Relaxed point defects in MoAlSi (Pnma)

Each is one defect in a periodic cell, named by the atoms that it adds and removes. Nearby atoms may have rearranged, and its site needn't be the most stable one. Unless it was free, the lattice is the bulk crystal's, which may come from another functional.

One interstitial H atom (Al16HMo16Si16), relaxed in r2SCAN with the lattice free:
49
Lattice="6.2522 6.6523 -0.0018 -6.2522 6.6523 0.0018 6.2498 0 8.2421" pbc="T T T"
Al 2.354 2.345 0.61
Al -3.89 5.828 0.64
Al 2.354 5.942 0.61
Al 2.362 9.111 0.638
Si -0.802 2.502 0.727
Si -0.802 5.784 0.727
Si 5.467 5.802 0.718
Si -0.785 9.137 0.719
H 2.439 4.143 1.055
Mo 0.776 0.816 1.985
Mo 0.798 4.143 1.963
Mo 0.776 7.471 1.985
Mo 0.81 10.796 1.971
Mo 3.935 4.143 2.077
Mo -2.32 7.468 2.095
Mo 3.932 7.471 2.093
Mo 3.893 10.796 2.091
Si 2.328 9.115 3.344
Si 2.328 12.476 3.344
Si 2.337 2.471 3.36
Al -0.769 5.791 3.424
Si 2.337 5.815 3.36
Al 5.495 5.795 3.424
Al -0.757 9.144 3.426
Al 5.483 9.148 3.422
Si 3.953 0.82 4.839
Al 0.804 4.143 4.762
Si 3.947 4.143 4.841
Al 7.069 4.143 4.762
Al 0.792 7.47 4.764
Si 3.953 7.467 4.84
Al 7.044 7.469 4.762
Si 3.947 10.796 4.841
Mo 2.364 2.48 6.095
Mo 2.364 5.807 6.095
Mo 8.623 5.81 6.11
Mo 2.371 9.129 6.111
Mo 5.497 2.492 6.203
Mo 5.497 5.795 6.203
Mo 5.489 9.138 6.204
Mo 5.489 12.453 6.204
Si 0.802 7.453 7.447
Si 7.054 7.486 7.445
Al 3.908 4.143 7.543
Si 7.065 4.143 7.46
Al 3.961 7.447 7.529
Al 10.213 7.492 7.527
Al 3.932 10.796 7.539
Si 7.083 10.796 7.462
